Relaxed structures: RbO8

The amount of Ba in RbO8 was varied, by putting it in place of one Rb atom in cells of 54 and 36 atoms. In each cell the atoms and the lattice relaxed.

RbO8 (P-1), relaxed in r2SCAN+D3(BJ) (our DFT code):
{"group": "P-1", "cell": {"a": 5.177, "b": 5.235, "c": 5.348, "alpha": 64.88, "beta": 63.24, "gamma": 80.92}, "sites": [["O", "2i", 0.1651, 0.3336, 0.3085], ["O", "2i", 0.3586, 0.16, 0.2953], ["O", "2i", 0.3616, 0.5408, 0.7716], ["O", "2i", 0.4459, 0.6286, 0.2416], ["Rb", "1a", 0, 0, 0]]}

Ba substituting for Rb in RbO8 (P-1), 16.7% Ba, relaxed in rVV10 (our DFT code):
{"group": "P-1", "cell": {"a": 9.173, "b": 9.275, "c": 9.329, "alpha": 86.97, "beta": 63.57, "gamma": 85.89}, "sites": [["Ba", "1g", 0, 0.5, 0.5], ["O", "2i", 0.0233, 0.9355, 0.6568], ["O", "2i", 0.0245, 0.84, 0.5635], ["O", "2i", 0.0449, 0.3192, 0.0478], ["O", "2i", 0.0473, 0.4153, 0.1372], ["O", "2i", 0.1383, 0.2392, 0.6098], ["O", "2i", 0.1461, 0.3263, 0.705], ["O", "2i", 0.156, 0.8123, 0.1859], ["O", "2i", 0.1609, 0.7115, 0.1001], ["O", "2i", 0.168, 0.7904, 0.7353], ["O", "2i", 0.1699, 0.6961, 0.6435], ["O", "2i", 0.2029, 0.1765, 0.1186], ["O", "2i", 0.2041, 0.2719, 0.2073], ["O", "2i", 0.2724, 0.6688, 0.3009], ["O", "2i", 0.2771, 0.567, 0.2093], ["O", "2i", 0.3145, 0.0732, 0.652], ["O", "2i", 0.3253, 0.1546, 0.7501], ["O", "2i", 0.3257, 0.3552, 0.4048], ["O", "2i", 0.3327, 0.4444, 0.5008], ["O", "2i", 0.3796, 0.9114, 0.9727], ["O", "2i", 0.3855, 0.81, 0.8855], ["O", "2i", 0.4716, 0.3238, 0.0256], ["O", "2i", 0.4751, 0.2251, 0.938], ["O", "2i", 0.4859, 0.7281, 0.4505], ["O", "2i", 0.4964, 0.8107, 0.5467], ["Rb", "1a", 0, 0, 0], ["Rb", "2i", 0.3255, 0.9858, 0.3351], ["Rb", "2i", 0.3493, 0.5043, 0.8164]]}

Ba substituting for Rb in RbO8 (P-1), 16.7% Ba, relaxed in r2SCAN+D3(BJ) (VASP) (doubtful):
{"group": "P-1", "cell": {"a": 8.899, "b": 9.209, "c": 9.644, "alpha": 64.7, "beta": 84.83, "gamma": 87.47}, "sites": [["Ba", "1c", 0, 0.5, 0], ["O", "2i", 0.0559, 0.1967, 0.9937], ["O", "2i", 0.0727, 0.7653, 0.7154], ["O", "2i", 0.0915, 0.4049, 0.4054], ["O", "2i", 0.157, 0.2118, 0.0734], ["O", "2i", 0.1655, 0.0294, 0.4923], ["O", "2i", 0.1676, 0.6209, 0.1987], ["O", "2i", 0.1718, 0.3606, 0.7925], ["O", "2i", 0.1801, 0.7691, 0.7938], ["O", "2i", 0.1971, 0.4166, 0.4754], ["O", "2i", 0.2132, 0.6815, 0.5851], ["O", "2i", 0.2269, 0.9749, 0.9588], ["O", "2i", 0.2272, 0.272, 0.3131], ["O", "2i", 0.2705, 0.3764, 0.8699], ["O", "2i", 0.2756, 0.0284, 0.5623], ["O", "2i", 0.2795, 0.6329, 0.2612], ["O", "2i", 0.2949, 0.9034, 0.3833], ["O", "2i", 0.3163, 0.5112, 0.0797], ["O", "2i", 0.3221, 0.9974, 0.0366], ["O", "2i", 0.3255, 0.6842, 0.6511], ["O", "2i", 0.3259, 0.1618, 0.7605], ["O", "2i", 0.3351, 0.2777, 0.3827], ["O", "2i", 0.4044, 0.905, 0.4541], ["O", "2i", 0.4184, 0.1825, 0.84], ["O", "2i", 0.4206, 0.5293, 0.1524], ["Rb", "1h", 0.5, 0.5, 0.5], ["Rb", "2i", 0.0055, 0.8871, 0.2658], ["Rb", "2i", 0.4887, 0.8129, 0.8622]]}
